Relaxed surfaces of Ga2Y9SrS8 (P2/m)

Miller indices refer to the conventional cell with roughly a = 8.9 Å, b = 11.2 Å, c = 8.8 Å, beta = 90.1°. A slab's termination, or an adsorbate's site, needn't be the most stable one. Unless it was free, the lattice is the bulk crystal's, which may come from another functional.

A (010) slab (4 Ga, 16 S, 2 Sr and 18 Y atoms), relaxed in PBEsol with the first 20 atoms held:
40
Lattice="8.8296 0 0 0.0001 8.8352 0 0 0 23.7535" pbc="T T F"
Y 0 0 10.5
Y 3.506 1.754 10.507
S 0.875 2.67 10.493
Y 7.086 3.537 10.5
Ga 4.415 4.418 10.492
Y 1.743 5.298 10.5
S 7.955 6.165 10.493
Y 5.323 7.081 10.507
S 6.153 0.89 10.559
S 2.677 7.946 10.559
Ga 0 0 13.273
Y 6.157 0.884 13.273
S 3.528 1.756 13.273
Y 0.883 2.676 13.273
S 7.076 3.53 13.273
Y 4.415 4.418 13.273
S 1.754 5.305 13.273
Y 7.946 6.159 13.273
S 5.302 7.079 13.273
Y 2.673 7.951 13.273
Ga 0 0 7.585
Sr 6.106 0.913 7.625
S 7.075 3.609 7.649
S 1.755 5.227 7.649
Sr 2.724 7.923 7.625
S 3.447 1.888 7.655
S 5.383 6.948 7.655
Y 4.415 4.418 7.825
Y 0.853 2.708 7.872
Y 7.976 6.128 7.872
Y 3.526 1.742 15.901
Y 7.086 3.525 15.898
Y 1.743 5.31 15.898
Y 5.304 7.093 15.901
Y 0 0 15.956
S 6.182 0.881 16.135
S 0.882 2.652 16.124
S 7.948 6.184 16.124
S 2.648 7.955 16.135
Ga 4.415 4.418 16.219

A (010) slab (4 Ga, 16 S, 2 Sr and 18 Y atoms), relaxed in PBEsol with the first 20 atoms held:
40
Lattice="8.8296 0 0 0.0001 8.8352 0 0 0 23.8324" pbc="T T F"
S 6.153 0.89 10.413
S 2.677 7.946 10.413
Y 0 0 10.473
Y 3.506 1.754 10.466
S 0.875 2.67 10.48
Y 7.086 3.537 10.473
Ga 4.415 4.418 10.481
Y 1.743 5.298 10.473
S 7.955 6.165 10.48
Y 5.323 7.081 10.466
Ga 0 0 13.273
Sr 6.094 0.924 13.273
S 3.448 1.857 13.273
Y 0.846 2.677 13.273
S 7.086 3.609 13.273
Y 4.415 4.418 13.273
S 1.743 5.226 13.273
Y 7.984 6.158 13.273
S 5.382 6.978 13.273
Sr 2.736 7.911 13.273
Ga 0 0 7.505
S 3.533 1.77 7.61
S 7.063 3.537 7.62
S 1.767 5.298 7.62
S 5.297 7.065 7.61
Y 6.157 0.887 7.8
Y 0.887 2.674 7.847
Y 4.415 4.418 7.794
Y 7.943 6.161 7.847
Y 2.672 7.948 7.8
Y 3.504 1.751 15.937
Y 7.085 3.524 15.921
Y 1.745 5.312 15.921
Y 5.326 7.084 15.937
Y 0 0 15.985
S 0.874 2.665 16.128
S 7.955 6.17 16.128
Ga 4.415 4.418 16.218
S 6.171 0.877 16.279
S 2.659 7.958 16.279

A (301) slab (16 Ga, 64 S, 8 Sr and 72 Y atoms), relaxed in PBEsol:
160
Lattice="11.1458 0 0 0 27.9376 0 0 0 23.9934" pbc="T T F"
Ga 0 16.778 7.451
S 0 5.535 7.604
Ga 5.573 16.757 7.638
Sr 0 25.142 7.552
Ga 2.798 2.765 7.665
Ga 8.348 2.765 7.665
Sr 0 8.402 7.706
S 2.89 8.398 7.717
S 8.256 8.398 7.717
S 5.573 11.16 7.71
S 0 11.275 7.667
S 0 22.261 7.74
S 2.889 25.095 7.668
S 8.256 25.095 7.668
S 0 0.067 7.772
S 5.573 5.647 7.767
S 2.797 13.971 7.781
S 8.349 13.971 7.781
S 2.794 19.624 7.794
S 8.352 19.624 7.794
S 5.573 22.347 7.775
S 5.573 27.913 7.82
Y 0 2.784 7.935
Y 2.81 11.232 7.92
Y 8.336 11.232 7.92
Y 0 13.959 7.917
Y 2.796 16.782 7.918
Y 8.35 16.782 7.918
Y 5.573 2.779 7.95
Y 2.817 5.601 7.956
Y 8.329 5.601 7.956
Y 5.573 13.922 8.026
Y 0 19.591 7.982
Y 5.573 19.594 7.998
Y 5.573 25.154 7.953
Y 2.798 27.87 8.042
Y 8.348 27.87 8.042
Y 5.573 8.399 8.051
Y 2.801 22.346 8.07
Y 8.345 22.346 8.07
Sr 0 5.587 10.519
Y 5.573 5.589 10.55
Ga 0 25.147 10.507
Y 0 0.005 10.601
Y 5.573 0.02 10.639
S 0 2.718 10.627
Y 2.793 2.793 10.586
S 5.573 2.792 10.618
Y 8.353 2.793 10.586
S 2.852 5.606 10.598
S 8.294 5.606 10.598
S 0 8.439 10.582
Y 2.794 8.377 10.615
S 5.573 8.359 10.643
Y 8.352 8.377 10.615
Y 0 11.174 10.586
Ga 2.79 11.183 10.621
Y 5.573 11.185 10.624
Ga 8.356 11.183 10.621
S 0 13.925 10.565
Y 2.807 13.993 10.612
Y 8.339 13.993 10.612
Sr 0 16.785 10.585
S 2.852 16.767 10.616
Y 5.573 16.769 10.585
S 8.294 16.767 10.616
S 0 19.649 10.636
Y 2.792 19.567 10.578
S 5.573 19.572 10.63
Y 8.354 19.567 10.578
Y 5.573 22.337 10.641
Y 0 22.357 10.626
Y 2.791 25.135 10.615
Y 8.355 25.135 10.615
S 2.789 0.017 10.688
S 8.357 0.017 10.688
S 5.573 13.995 10.686
S 2.785 22.32 10.668
S 8.361 22.32 10.668
Ga 5.573 25.142 10.662
S 2.789 2.784 13.305
S 8.357 2.784 13.305
Ga 5.573 5.596 13.332
S 2.785 8.419 13.325
S 8.361 8.419 13.325
S 5.573 16.743 13.308
Y 2.793 0.008 13.408
S 5.573 0.009 13.376
Y 8.353 0.008 13.408
S 0 0.083 13.366
Y 0 2.796 13.392
Y 5.573 2.781 13.354
Y 2.791 5.603 13.379
Y 8.355 5.603 13.379
Y 0 8.381 13.367
Y 5.573 8.401 13.353
S 0 11.09 13.357
Y 2.792 11.172 13.415
S 5.573 11.167 13.363
Y 8.354 11.172 13.415
Sr 0 13.954 13.409
S 2.852 13.972 13.378
Y 5.573 13.97 13.408
S 8.294 13.972 13.378
Y 2.807 16.746 13.382
Y 8.339 16.746 13.382
S 0 16.814 13.429
Y 0 19.564 13.408
Ga 2.79 19.555 13.373
Y 5.573 19.553 13.37
Ga 8.356 19.555 13.373
S 0 22.3 13.411
Y 2.794 22.362 13.378
S 5.573 22.379 13.35
Y 8.352 22.362 13.378
S 2.852 25.132 13.395
Y 5.573 25.149 13.444
S 8.294 25.132 13.395
Ga 0 5.592 13.486
Sr 0 25.152 13.474
Y 2.801 8.392 15.923
Y 8.345 8.392 15.923
Y 5.573 22.339 15.942
Y 5.573 0.022 16.043
Y 2.798 2.869 15.951
Y 8.348 2.869 15.951
Y 5.573 5.584 16.04
Y 0 11.148 16.011
Y 5.573 11.144 15.995
Y 5.573 16.817 15.967
Y 2.817 25.138 16.037
Y 8.329 25.138 16.037
Y 0 0.017 16.058
Y 2.796 13.956 16.076
Y 8.35 13.956 16.076
Y 0 16.779 16.076
Y 2.81 19.507 16.074
Y 8.336 19.507 16.074
S 0 2.734 16.222
S 5.573 2.826 16.173
S 5.573 8.392 16.218
S 2.794 11.115 16.199
S 8.352 11.115 16.199
S 2.797 16.768 16.213
S 8.349 16.768 16.213
S 5.573 25.091 16.226
Ga 2.798 0.036 16.328
Ga 8.348 0.036 16.328
S 2.889 5.644 16.325
S 8.256 5.644 16.325
S 0 8.478 16.253
S 0 19.463 16.327
S 5.573 19.579 16.283
Sr 0 22.336 16.287
S 2.89 22.341 16.276
S 8.256 22.341 16.276
Sr 0 5.596 16.441
Ga 5.573 13.981 16.356
S 0 25.203 16.389
Ga 0 13.961 16.543

A (10-3) slab (16 Ga, 64 S, 8 Sr and 72 Y atoms), relaxed in PBEsol:
160
Lattice="11.1458 0 0 0 27.9232 0 0 0 23.9377" pbc="T T F"
S 0 14.116 7.507
Ga 0 8.353 7.63
Ga 5.573 8.353 7.628
Sr 0 11.275 7.577
S 0 19.559 7.582
Ga 2.793 22.335 7.616
Ga 8.353 22.335 7.616
S 0 2.614 7.699
S 5.573 2.734 7.716
Sr 0 5.436 7.689
S 2.878 11.262 7.697
S 8.268 11.262 7.697
S 5.573 13.991 7.701
S 2.804 16.756 7.657
S 8.342 16.756 7.657
S 0 25.172 7.719
S 2.79 27.915 7.748
S 8.356 27.915 7.748
S 2.88 5.53 7.763
S 8.266 5.53 7.763
Y 0 16.831 7.843
S 5.573 19.547 7.768
Y 0 22.368 7.833
S 5.573 25.199 7.751
Y 2.82 2.762 7.947
Y 8.326 2.762 7.947
Y 2.82 8.362 7.907
Y 8.325 8.362 7.907
Y 5.573 11.209 7.95
Y 5.573 16.799 7.897
Y 5.573 22.353 7.909
Y 5.573 5.508 8.026
Y 2.829 14.028 7.977
Y 8.316 14.028 7.977
Y 2.792 19.5 7.978
Y 8.354 19.5 7.978
Y 2.795 25.17 7.972
Y 8.351 25.17 7.972
Y 0 27.866 7.995
Y 5.573 27.92 8.06
Y 0 8.334 10.535
Y 5.573 8.379 10.546
S 0 11.069 10.523
Y 2.791 11.141 10.49
Y 8.355 11.141 10.49
Sr 0 13.867 10.51
S 0 22.447 10.497
Y 2.8 22.367 10.544
Y 8.346 22.367 10.544
Y 5.573 25.122 10.541
Y 0 25.167 10.533
Y 0 2.8 10.631
Y 5.573 2.781 10.628
S 0 5.573 10.642
Y 2.784 5.596 10.606
Y 8.362 5.596 10.606
S 2.786 8.358 10.585
S 8.36 8.358 10.585
S 5.573 11.182 10.576
S 2.851 13.917 10.576
Y 5.573 13.949 10.576
S 8.295 13.917 10.576
Ga 0 16.754 10.582
Y 2.795 16.757 10.587
Ga 5.573 16.756 10.6
Y 8.351 16.757 10.587
Sr 0 19.64 10.558
S 2.856 19.584 10.649
Y 5.573 19.57 10.604
S 8.29 19.584 10.649
S 5.573 22.338 10.587
S 2.787 25.151 10.607
S 8.359 25.151 10.607
S 0 27.914 10.579
Y 2.807 27.905 10.633
Y 8.339 27.905 10.633
Ga 2.786 2.787 10.65
Ga 8.36 2.787 10.65
S 5.573 5.599 10.675
S 5.573 27.885 10.656
S 0 8.383 13.295
Y 2.784 8.361 13.332
S 5.573 8.357 13.263
Y 8.362 8.361 13.332
Y 0 11.157 13.306
Ga 2.786 11.17 13.287
Y 5.573 11.175 13.31
Ga 8.36 11.17 13.287
Y 2.807 13.975 13.304
S 5.573 13.995 13.282
Y 8.339 13.975 13.304
S 2.787 16.729 13.331
S 8.359 16.729 13.331
S 2.856 22.296 13.289
Y 5.573 22.31 13.334
S 8.29 22.296 13.289
Ga 5.573 25.123 13.338
S 2.851 0.039 13.362
Y 5.573 0.007 13.362
S 8.295 0.039 13.362
Sr 0 0.089 13.427
Y 2.791 2.816 13.448
S 5.573 2.774 13.362
Y 8.355 2.816 13.448
S 0 2.887 13.415
Y 0 5.622 13.403
S 2.786 5.598 13.352
Y 5.573 5.577 13.391
S 8.36 5.598 13.352
S 0 13.965 13.359
Y 0 16.713 13.404
Y 5.573 16.757 13.397
S 0 19.432 13.441
Y 2.8 19.512 13.393
S 5.573 19.542 13.35
Y 8.346 19.512 13.393
Sr 0 22.239 13.379
Ga 0 25.126 13.355
Y 2.795 25.122 13.351
Y 8.351 25.122 13.351
Y 5.573 8.449 15.912
Y 0 14.013 15.943
Y 5.573 13.959 15.877
Y 5.573 2.747 15.988
Y 2.82 5.595 16.031
Y 8.325 5.595 16.031
Y 2.82 11.194 15.991
Y 8.326 11.194 15.991
Y 2.795 16.71 15.966
Y 8.351 16.71 15.966
Y 5.573 19.526 16.028
Y 2.792 22.38 15.959
Y 8.354 22.38 15.959
Y 5.573 25.081 16.041
Y 2.829 27.851 15.961
Y 8.316 27.851 15.961
Y 0 19.512 16.104
Y 0 25.048 16.095
S 2.878 2.695 16.241
S 8.268 2.695 16.241
S 2.88 8.426 16.175
S 8.266 8.426 16.175
Sr 0 8.52 16.248
S 5.573 11.222 16.222
S 0 11.343 16.239
S 2.79 13.965 16.19
S 8.356 13.965 16.19
S 0 16.707 16.219
S 5.573 16.681 16.187
S 5.573 22.332 16.169
S 5.573 27.889 16.237
Ga 0 5.603 16.308
Ga 5.573 5.603 16.309
Ga 2.793 19.544 16.322
Ga 8.353 19.544 16.322
S 2.804 25.124 16.281
S 8.342 25.124 16.281
Sr 0 2.681 16.361
S 0 22.321 16.356
S 0 27.764 16.43

A (101) slab (8 Ga, 32 S, 4 Sr and 36 Y atoms), relaxed in PBEsol:
80
Lattice="11.1458 0 0 0 12.4909 0 0 0 26.8219" pbc="T T F"
Sr 0 1.431 7.521
S 2.927 1.468 7.683
S 8.219 1.468 7.683
S 0 7.645 7.712
S 5.573 7.657 7.744
Y 5.573 1.486 7.998
Y 2.8 7.699 7.982
Y 8.346 7.699 7.982
S 0 3.791 9.043
S 5.573 3.813 9.114
Y 0 9.909 9.145
S 2.792 10.044 9.051
S 8.354 10.044 9.051
Y 2.776 3.659 9.225
Y 8.37 3.659 9.225
Y 5.573 9.907 9.22
Ga 0 0.043 10.088
Y 2.79 0.029 10.229
Y 8.356 0.029 10.229
Y 0 6.238 10.221
Ga 5.573 0.008 10.265
Ga 2.79 6.257 10.257
Y 5.573 6.277 10.273
Ga 8.356 6.257 10.257
Y 0 2.492 11.54
S 0 8.714 11.493
S 2.785 2.506 11.601
Y 5.573 2.52 11.607
S 8.361 2.506 11.601
Y 2.803 8.767 11.578
S 5.573 8.764 11.614
Y 8.343 8.767 11.578
S 0 4.93 12.738
Y 2.792 4.996 12.805
S 5.573 5.022 12.772
Y 8.354 4.996 12.805
Sr 0 11.274 12.802
S 2.854 11.265 12.772
Y 5.573 11.257 12.814
S 8.292 11.265 12.772
S 5.573 1.243 14.05
Y 2.792 1.269 14.017
Y 8.354 1.269 14.017
Sr 0 7.482 14.02
S 2.854 7.491 14.05
Y 5.573 7.499 14.007
S 8.292 7.491 14.05
S 0 1.335 14.083
Y 5.573 3.745 15.214
S 2.785 3.759 15.221
S 8.361 3.759 15.221
Y 2.803 9.989 15.244
S 5.573 9.993 15.208
Y 8.343 9.989 15.244
Y 0 3.774 15.282
S 0 10.043 15.329
Y 5.573 12.479 16.549
Y 0 0.027 16.601
Ga 2.79 0.008 16.564
Ga 8.356 0.008 16.564
Y 2.79 6.237 16.593
Y 8.356 6.237 16.593
Ga 5.573 6.258 16.556
Ga 0 6.222 16.734
Y 2.776 2.606 17.597
Y 8.37 2.606 17.597
Y 5.573 8.849 17.601
S 5.573 2.453 17.708
Y 0 8.848 17.676
S 0 2.474 17.779
S 2.792 8.712 17.771
S 8.354 8.712 17.771
Y 5.573 4.779 18.824
Y 2.8 11.058 18.84
Y 8.346 11.058 18.84
S 2.927 4.797 19.139
S 8.219 4.797 19.139
S 0 11.111 19.11
S 5.573 11.099 19.078
Sr 0 4.834 19.301
